Relaxed structures from a DFT study of SiMe3(NMe2) adsorbed on GaN(0001), with NH2 on three in four of the top Ga atoms and NH3 on the rest

They can include metastable forms and reference structures, such as a clean host or a free molecule. Learned potentials proposed many of the starting structures, and made any amorphous part.

A slab (C5Ga48H51N61Si), relaxed in r2SCAN+rVV10 with the first 57 atoms held:
166
Lattice="11.0056 0 0 -5.5028 9.5311 0 0 0 33" pbc="T T F"
H 1.828 0.011 5
H -0.904 1.588 5
H 1.828 3.165 5
H 7.331 3.188 5
H 4.598 4.766 5
H 7.33 6.342 5
H 1.827 6.365 5
H -0.904 7.942 5
H 1.828 9.52 5
N 7.339 0.003 6.02
N 4.586 1.588 5.954
N 10.085 1.588 6.02
N 1.836 3.18 6.02
N 7.339 3.174 6.02
N -0.917 4.766 5.954
N 4.582 4.766 6.02
N -3.667 6.357 6.02
N 1.836 6.351 6.02
N -0.921 7.942 6.02
N 4.586 7.943 5.954
N -3.667 9.528 6.02
Ga 3.708 0.068 6.603
Ga 0.917 1.588 6.64
Ga 6.341 1.589 6.604
Ga 3.708 3.109 6.603
Ga -1.795 3.245 6.604
Ga 0.839 4.766 6.603
Ga 6.42 4.766 6.64
Ga -1.795 6.286 6.603
Ga 3.708 6.422 6.603
Ga 0.917 7.943 6.64
Ga 6.342 7.943 6.603
Ga 3.708 9.463 6.604
N 3.668 0 8.56
N 9.171 0 8.56
N 0.917 1.589 8.56
N 6.42 1.589 8.56
N -1.834 3.177 8.56
N 3.668 3.177 8.56
N 0.917 4.766 8.56
N 6.42 4.766 8.56
N -1.834 6.354 8.56
N 3.668 6.354 8.56
N -4.586 7.943 8.56
N 0.917 7.943 8.56
Ga 1.834 0 9.198
Ga 7.337 0 9.198
Ga -0.917 1.589 9.198
Ga 4.586 1.589 9.198
Ga 1.834 3.177 9.198
Ga 7.337 3.177 9.198
Ga -0.917 4.766 9.198
Ga 4.586 4.766 9.198
Ga -3.668 6.354 9.198
Ga 1.834 6.354 9.198
Ga -0.917 7.943 9.198
Ga 4.586 7.943 9.198
N 1.836 0.004 11.143
N -0.912 1.586 11.138
N 4.587 1.587 11.146
N 1.831 3.172 11.136
N 7.337 3.183 11.139
N -0.919 4.766 11.147
N 4.593 4.764 11.137
N 1.833 6.36 11.137
N 7.334 6.353 11.143
N -0.914 7.939 11.143
N 4.588 7.944 11.146
N 1.83 9.527 11.138
Ga 9.166 0.004 11.783
Ga 0.917 1.589 11.803
Ga 6.428 1.591 11.782
Ga 3.665 3.182 11.778
Ga 9.171 3.169 11.782
Ga 0.924 4.767 11.777
Ga 6.421 4.766 11.805
Ga 3.668 6.348 11.777
Ga -1.839 6.357 11.791
Ga -4.58 7.946 11.788
Ga 0.917 7.943 11.806
Ga -1.832 9.525 11.788
N 9.159 0.005 13.726
N 0.918 1.588 13.741
N 6.433 1.596 13.724
N 3.663 3.183 13.717
N 9.174 3.162 13.725
N 0.928 4.767 13.715
N 6.423 4.768 13.745
N 3.669 6.345 13.716
N -1.845 6.353 13.743
N 0.915 7.943 13.745
N -4.581 7.954 13.739
N -1.824 9.522 13.738
Ga 4.592 1.598 14.283
Ga -0.909 4.757 14.28
Ga 4.577 7.941 14.284
Ga 1.847 0.014 14.396
Ga 7.326 -0.001 14.4
Ga -0.911 1.577 14.399
Ga 1.832 3.179 14.394
Ga 7.344 3.187 14.396
Ga 4.587 4.761 14.395
Ga 1.841 6.355 14.392
Ga 7.321 6.361 14.41
Ga -0.914 7.926 14.411
N 7.207 0.058 16.319
N 1.963 0.171 16.296
N 10.115 1.437 16.317
N 4.627 1.671 16.276
N 1.733 3.199 16.309
N 7.456 3.262 16.314
N -0.864 4.68 16.272
N 4.611 4.662 16.311
N 1.909 6.43 16.305
N 7.122 6.36 16.309
N -0.815 7.763 16.31
N 4.501 7.93 16.278
H -0.013 4.154 16.547
H 3.768 1.233 16.624
H 5.468 1.168 16.598
H 1.85 2.223 16.591
H 4.654 2.671 16.55
H -1.723 4.199 16.58
H 5.4 5.247 16.598
H -0.817 5.637 16.633
H 1.007 6.831 16.575
H 5.308 7.4 16.625
H 3.619 7.458 16.552
H 4.52 8.91 16.599
H 1.054 0.171 16.748
H 8.064 0.452 16.697
H -0.072 1.927 16.669
H 9.344 1.973 16.706
H 7.385 2.321 16.695
H 2.556 3.651 16.698
H 6.619 3.716 16.673
H 3.81 5.155 16.695
H 1.873 5.496 16.703
H 7.537 5.543 16.745
H 1.718 8.635 16.674
H -2.987 8.976 16.735
H -3.52 7.162 16.81
H -1.676 7.601 16.82
H -0.351 8.543 16.763
H -2.711 4.713 18.575
H 0.002 6.659 18.583
H 3.016 0.401 18.763
H -4.553 8.793 18.766
H 6.348 7.095 19.24
H -0.985 9.107 19.206
N -2.713 7.902 19.262
C -2.049 9.191 19.439
C -4.154 8.039 19.452
C -2.806 4.962 19.633
C -0.15 6.516 19.655
H 7.134 4.965 19.876
H 0.285 5.551 19.929
Si -1.96 6.557 20.107
H -2.352 4.141 20.197
H 0.421 7.288 20.175
H 3.358 0.056 20.463
H -4.424 8.358 20.472
C -2.124 6.771 21.963
H -3.168 6.758 22.283
H -1.683 7.712 22.302
H -1.611 5.963 22.492

A slab (C5Ga48H51N61Si), relaxed in r2SCAN+rVV10 with the first 57 atoms held:
166
Lattice="11.0056 0 0 -5.5028 9.5311 0 0 0 33" pbc="T T F"
H 1.828 0.011 5
H -0.904 1.588 5
H 1.828 3.165 5
H 7.331 3.188 5
H 4.598 4.766 5
H 7.33 6.342 5
H 1.827 6.365 5
H -0.904 7.942 5
H 1.828 9.52 5
N 7.339 0.003 6.02
N 4.586 1.588 5.954
N 10.085 1.588 6.02
N 1.836 3.18 6.02
N 7.339 3.174 6.02
N -0.917 4.766 5.954
N 4.582 4.766 6.02
N -3.667 6.357 6.02
N 1.836 6.351 6.02
N -0.921 7.942 6.02
N 4.586 7.943 5.954
N -3.667 9.528 6.02
Ga 3.708 0.068 6.603
Ga 0.917 1.588 6.64
Ga 6.341 1.589 6.604
Ga 3.708 3.109 6.603
Ga -1.795 3.245 6.604
Ga 0.839 4.766 6.603
Ga 6.42 4.766 6.64
Ga -1.795 6.286 6.603
Ga 3.708 6.422 6.603
Ga 0.917 7.943 6.64
Ga 6.342 7.943 6.603
Ga 3.708 9.463 6.604
N 3.668 0 8.56
N 9.171 0 8.56
N 0.917 1.589 8.56
N 6.42 1.589 8.56
N -1.834 3.177 8.56
N 3.668 3.177 8.56
N 0.917 4.766 8.56
N 6.42 4.766 8.56
N -1.834 6.354 8.56
N 3.668 6.354 8.56
N -4.586 7.943 8.56
N 0.917 7.943 8.56
Ga 1.834 0 9.198
Ga 7.337 0 9.198
Ga -0.917 1.589 9.198
Ga 4.586 1.589 9.198
Ga 1.834 3.177 9.198
Ga 7.337 3.177 9.198
Ga -0.917 4.766 9.198
Ga 4.586 4.766 9.198
Ga -3.668 6.354 9.198
Ga 1.834 6.354 9.198
Ga -0.917 7.943 9.198
Ga 4.586 7.943 9.198
N 1.834 0.003 11.143
N -0.912 1.586 11.139
N 4.586 1.587 11.146
N 1.83 3.172 11.137
N 7.336 3.182 11.138
N -0.919 4.765 11.146
N 4.592 4.764 11.137
N 1.832 6.359 11.136
N 7.333 6.353 11.143
N -0.915 7.939 11.143
N 4.587 7.944 11.147
N 1.83 9.528 11.138
Ga 9.165 0.005 11.782
Ga 0.917 1.587 11.805
Ga 6.427 1.591 11.783
Ga 3.664 3.181 11.777
Ga 9.169 3.169 11.782
Ga 0.923 4.766 11.778
Ga 6.421 4.766 11.806
Ga 3.666 6.348 11.777
Ga -1.841 6.356 11.788
Ga -4.58 7.946 11.79
Ga 0.917 7.943 11.802
Ga -1.834 9.525 11.788
N 9.157 0.005 13.725
N 0.918 1.585 13.745
N 6.43 1.597 13.726
N 3.66 3.182 13.715
N 9.171 3.163 13.724
N 0.925 4.767 13.717
N 6.421 4.768 13.745
N -1.847 6.35 13.738
N 3.665 6.344 13.715
N 0.917 7.943 13.741
N -4.582 7.953 13.743
N -1.827 9.522 13.738
Ga 4.589 1.597 14.284
Ga -0.913 4.756 14.283
Ga 4.574 7.941 14.28
Ga 1.849 0.011 14.409
Ga 7.324 0 14.399
Ga 10.093 1.578 14.397
Ga 1.829 3.179 14.395
Ga 7.342 3.187 14.4
Ga 4.583 4.76 14.391
Ga 1.837 6.356 14.394
Ga 7.321 6.36 14.41
Ga -0.912 7.925 14.396
N 7.194 0.053 16.317
N 1.944 0.184 16.308
N 10.104 1.445 16.314
N 4.617 1.668 16.277
N 1.732 3.207 16.311
N 7.452 3.26 16.319
N -0.867 4.69 16.276
N 4.614 4.662 16.304
N 1.904 6.431 16.309
N 7.132 6.355 16.309
N -0.833 7.748 16.295
N 4.486 7.939 16.273
H 3.605 7.464 16.548
H 3.755 1.233 16.624
H 5.456 1.161 16.598
H 1.845 2.231 16.598
H 4.649 2.667 16.552
H -1.723 4.212 16.597
H -0.014 4.168 16.551
H 5.413 5.242 16.574
H -0.819 5.653 16.624
H 1.001 6.818 16.592
H 5.292 7.419 16.631
H 4.5 8.922 16.584
H 1.027 0.237 16.739
H 8.044 0.453 16.706
H -0.092 1.947 16.671
H 9.324 1.975 16.696
H 7.365 2.32 16.696
H 2.56 3.655 16.694
H 6.619 3.725 16.674
H 3.823 5.162 16.702
H 1.883 5.492 16.698
H -1.738 7.636 16.736
H -0.376 8.533 16.747
H 1.707 8.63 16.669
H 7.574 5.561 16.761
H -3.581 7.18 16.82
H -3.052 8.998 16.813
H 10.976 0.001 18.596
H 5.79 6.185 18.556
H -1.124 6.772 18.764
H -1.144 9.134 18.754
H 2.913 0.504 19.219
H -2.561 5.848 19.226
N -2.801 7.941 19.261
C -1.981 6.746 19.446
C -1.998 9.146 19.441
C 5.749 6.364 19.632
C -5.322 9.443 19.663
H 4.697 6.444 19.919
H 0.677 0.832 19.98
H 6.154 5.48 20.13
Si -4.341 7.919 20.109
H 4.72 9.406 20.179
H -1.581 6.655 20.469
H -1.588 9.243 20.459
C -4.074 7.918 21.966
H -3.488 7.055 22.29
H -3.556 8.819 22.304
H 5.974 7.876 22.493

A slab (C5Ga48H51N61Si), relaxed in r2SCAN+rVV10 with the first 57 atoms held:
166
Lattice="11.0056 0 0 -5.5028 9.5311 0 0 0 33" pbc="T T F"
H 1.828 0.011 5
H -0.904 1.588 5
H 1.828 3.165 5
H 7.331 3.188 5
H 4.598 4.766 5
H 7.33 6.342 5
H 1.827 6.365 5
H -0.904 7.942 5
H 1.828 9.52 5
N 7.339 0.003 6.02
N 4.586 1.588 5.954
N 10.085 1.588 6.02
N 1.836 3.18 6.02
N 7.339 3.174 6.02
N -0.917 4.766 5.954
N 4.582 4.766 6.02
N -3.667 6.357 6.02
N 1.836 6.351 6.02
N -0.921 7.942 6.02
N 4.586 7.943 5.954
N -3.667 9.528 6.02
Ga 3.708 0.068 6.603
Ga 0.917 1.588 6.64
Ga 6.341 1.589 6.604
Ga 3.708 3.109 6.603
Ga -1.795 3.245 6.604
Ga 0.839 4.766 6.603
Ga 6.42 4.766 6.64
Ga -1.795 6.286 6.603
Ga 3.708 6.422 6.603
Ga 0.917 7.943 6.64
Ga 6.342 7.943 6.603
Ga 3.708 9.463 6.604
N 3.668 0 8.56
N 9.171 0 8.56
N 0.917 1.589 8.56
N 6.42 1.589 8.56
N -1.834 3.177 8.56
N 3.668 3.177 8.56
N 0.917 4.766 8.56
N 6.42 4.766 8.56
N -1.834 6.354 8.56
N 3.668 6.354 8.56
N -4.586 7.943 8.56
N 0.917 7.943 8.56
Ga 1.834 0 9.198
Ga 7.337 0 9.198
Ga -0.917 1.589 9.198
Ga 4.586 1.589 9.198
Ga 1.834 3.177 9.198
Ga 7.337 3.177 9.198
Ga -0.917 4.766 9.198
Ga 4.586 4.766 9.198
Ga -3.668 6.354 9.198
Ga 1.834 6.354 9.198
Ga -0.917 7.943 9.198
Ga 4.586 7.943 9.198
N 1.836 0.004 11.144
N -0.912 1.585 11.137
N 4.585 1.587 11.146
N 1.829 3.173 11.137
N 7.337 3.183 11.136
N -0.918 4.767 11.147
N 4.592 4.763 11.137
N 1.833 6.36 11.137
N 7.333 6.355 11.143
N -0.915 7.939 11.144
N 4.587 7.944 11.146
N 1.828 9.528 11.137
Ga 9.163 0.004 11.78
Ga 0.916 1.588 11.805
Ga 6.427 1.593 11.78
Ga 3.662 3.181 11.778
Ga 9.172 3.168 11.78
Ga 0.924 4.769 11.78
Ga 6.422 4.766 11.802
Ga 3.667 6.348 11.778
Ga -1.841 6.356 11.79
Ga -4.581 7.948 11.791
Ga 0.917 7.943 11.805
Ga -1.833 9.525 11.79
N 9.153 0.003 13.719
N 0.917 1.588 13.744
N 6.431 1.601 13.72
N 3.657 3.181 13.717
N 9.176 3.161 13.719
N 0.927 4.773 13.721
N 6.423 4.767 13.74
N 3.67 6.343 13.717
N -1.849 6.351 13.744
N 0.917 7.942 13.745
N -4.583 7.957 13.745
N -1.825 9.522 13.743
Ga 4.592 1.599 14.283
Ga -0.913 4.755 14.281
Ga 4.572 7.944 14.285
Ga 1.845 0.017 14.405
Ga 7.321 0.005 14.399
Ga 10.089 1.573 14.396
Ga 1.827 3.184 14.399
Ga 7.348 3.188 14.397
Ga 4.585 4.755 14.387
Ga 1.846 6.355 14.399
Ga 7.316 6.357 14.404
Ga -0.91 7.925 14.401
N 7.172 0.082 16.314
N 1.998 0.17 16.309
N 10.107 1.405 16.309
N 4.656 1.686 16.271
N 1.654 3.16 16.299
N 7.48 3.289 16.312
N 4.674 4.627 16.29
N -0.876 4.656 16.268
N 7.106 6.409 16.309
N 1.908 6.523 16.301
N -0.853 7.722 16.304
N 4.466 7.965 16.273
H 4.721 2.693 16.519
H -0.039 4.092 16.517
H 3.559 7.522 16.527
H 5.497 1.163 16.575
H -0.062 1.879 16.642
H 1.89 2.21 16.595
H -1.752 4.194 16.573
H 5.387 5.299 16.581
H -0.79 5.601 16.647
H 0.97 6.831 16.567
H 4.504 8.956 16.572
H 8.028 0.47 16.701
H 3.796 1.285 16.651
H 9.354 1.958 16.712
H 7.39 2.357 16.707
H 6.646 3.765 16.651
H -3.654 7.308 16.705
H 5.243 7.42 16.654
H -1.748 7.472 16.707
H 1.675 8.655 16.66
H -2.846 9.04 16.703
H 1.13 0.102 16.829
H 2.273 3.765 16.826
H 3.826 4.919 16.762
H 2.064 5.679 16.842
H 7.599 5.688 16.826
H -0.478 8.507 16.827
H 0.348 3.12 18.551
H 0.203 6.5 18.554
H 4.396 3.551 18.718
H 4.493 5.901 18.735
H 2.933 2.688 19.211
H 3.088 6.87 19.192
N 2.788 4.788 19.255
C 3.558 3.559 19.422
C 3.642 5.958 19.423
C 0.276 3.311 19.624
C 0.335 6.391 19.632
H -0.78 3.441 19.876
H 0.842 7.289 19.993
H 0.627 2.419 20.147
Si 1.249 4.831 20.099
H -0.658 6.377 20.089
H 3.974 3.447 20.437
H 4.055 6.046 20.442
C 1.505 4.838 21.958
H 2.059 3.958 22.292
H 2.054 5.723 22.288
H 0.545 4.837 22.481

A slab (C5Ga48H51N61Si), relaxed in r2SCAN+rVV10 with the first 57 atoms held:
166
Lattice="11.0056 0 0 -5.5028 9.5311 0 0 0 33" pbc="T T F"
H 1.828 0.011 5
H -0.904 1.588 5
H 1.828 3.165 5
H 7.331 3.188 5
H 4.598 4.766 5
H 7.33 6.342 5
H 1.827 6.365 5
H -0.904 7.942 5
H 1.828 9.52 5
N 7.339 0.003 6.02
N 4.586 1.588 5.954
N 10.085 1.588 6.02
N 1.836 3.18 6.02
N 7.339 3.174 6.02
N -0.917 4.766 5.954
N 4.582 4.766 6.02
N -3.667 6.357 6.02
N 1.836 6.351 6.02
N -0.921 7.942 6.02
N 4.586 7.943 5.954
N -3.667 9.528 6.02
Ga 3.708 0.068 6.603
Ga 0.917 1.588 6.64
Ga 6.341 1.589 6.604
Ga 3.708 3.109 6.603
Ga -1.795 3.245 6.604
Ga 0.839 4.766 6.603
Ga 6.42 4.766 6.64
Ga -1.795 6.286 6.603
Ga 3.708 6.422 6.603
Ga 0.917 7.943 6.64
Ga 6.342 7.943 6.603
Ga 3.708 9.463 6.604
N 3.668 0 8.56
N 9.171 0 8.56
N 0.917 1.589 8.56
N 6.42 1.589 8.56
N -1.834 3.177 8.56
N 3.668 3.177 8.56
N 0.917 4.766 8.56
N 6.42 4.766 8.56
N -1.834 6.354 8.56
N 3.668 6.354 8.56
N -4.586 7.943 8.56
N 0.917 7.943 8.56
Ga 1.834 0 9.198
Ga 7.337 0 9.198
Ga -0.917 1.589 9.198
Ga 4.586 1.589 9.198
Ga 1.834 3.177 9.198
Ga 7.337 3.177 9.198
Ga -0.917 4.766 9.198
Ga 4.586 4.766 9.198
Ga -3.668 6.354 9.198
Ga 1.834 6.354 9.198
Ga -0.917 7.943 9.198
Ga 4.586 7.943 9.198
N 1.836 0.005 11.143
N -0.912 1.587 11.139
N 4.586 1.587 11.147
N 1.829 3.172 11.137
N 7.337 3.183 11.138
N -0.919 4.766 11.147
N 4.592 4.765 11.136
N 1.831 6.36 11.137
N 7.333 6.354 11.143
N -0.914 7.94 11.143
N 4.587 7.945 11.146
N 1.829 9.528 11.138
Ga 9.164 0.005 11.782
Ga 0.917 1.588 11.806
Ga 6.428 1.592 11.782
Ga 3.664 3.183 11.776
Ga 9.171 3.169 11.783
Ga 0.923 4.767 11.778
Ga 6.421 4.766 11.803
Ga 3.667 6.349 11.776
Ga -1.839 6.357 11.789
Ga -4.581 7.948 11.788
Ga 0.916 7.944 11.806
Ga -1.834 9.525 11.791
N 9.156 0.006 13.724
N 0.918 1.586 13.746
N 6.432 1.598 13.724
N 3.661 3.186 13.714
N 9.174 3.162 13.727
N 0.926 4.768 13.717
N 6.421 4.767 13.741
N 3.667 6.346 13.714
N -1.846 6.351 13.741
N 0.913 7.943 13.746
N -4.583 7.959 13.739
N -1.826 9.522 13.743
Ga 4.59 1.601 14.277
Ga -0.911 4.756 14.285
Ga 4.574 7.943 14.28
Ga 1.848 0.014 14.411
Ga 7.323 0.001 14.4
Ga 10.094 1.576 14.401
Ga 1.831 3.18 14.395
Ga 7.344 3.188 14.399
Ga 4.585 4.762 14.392
Ga 1.84 6.356 14.392
Ga 7.319 6.362 14.398
Ga -0.916 7.924 14.411
N 7.201 0.059 16.319
N 1.978 0.167 16.314
N 10.11 1.428 16.317
N 4.632 1.691 16.264
N 1.734 3.199 16.31
N 7.459 3.267 16.317
N -0.862 4.681 16.281
N 4.617 4.668 16.307
N 1.911 6.429 16.306
N 7.126 6.367 16.295
N -0.813 7.75 16.31
N 4.497 7.931 16.273
H 4.664 2.693 16.534
H 3.615 7.459 16.548
H 5.475 1.19 16.583
H 3.78 1.258 16.631
H 1.848 2.221 16.591
H -0.013 4.148 16.55
H -1.724 4.209 16.598
H 5.407 5.255 16.588
H -0.803 5.639 16.637
H 1.008 6.827 16.577
H 5.305 7.398 16.612
H 4.519 8.912 16.593
H 8.059 0.454 16.697
H -0.066 1.895 16.674
H 9.35 1.98 16.706
H 7.384 2.328 16.7
H 2.558 3.648 16.701
H 6.624 3.726 16.675
H 3.816 5.157 16.696
H 1.879 5.493 16.699
H 7.566 5.562 16.73
H 1.714 8.636 16.672
H -2.917 9.011 16.744
H 1.089 0.125 16.799
H -3.517 7.183 16.771
H -1.67 7.576 16.822
H -0.355 8.533 16.763
H 5.266 0.168 18.611
H 0.182 6.7 18.773
H 6.243 7.948 18.758
H 7.1 5.757 18.863
H 3.718 0.829 19.15
H -2.196 5.456 19.192
N -2.783 7.48 19.293
H -3.814 9.32 19.34
C 4.588 0.247 19.463
C -3.058 6.058 19.485
C -4.004 8.255 19.486
C 0.048 6.9 19.839
Si -1.361 8.088 20.127
H 5.106 0.827 20.231
H 0.98 7.34 20.204
H -0.088 5.947 20.355
H -3.314 5.806 20.527
H -4.442 8.118 20.488
C -1.702 8.229 21.965
H -2.468 8.979 22.176
H -2.04 7.281 22.39
H -0.799 8.525 22.506
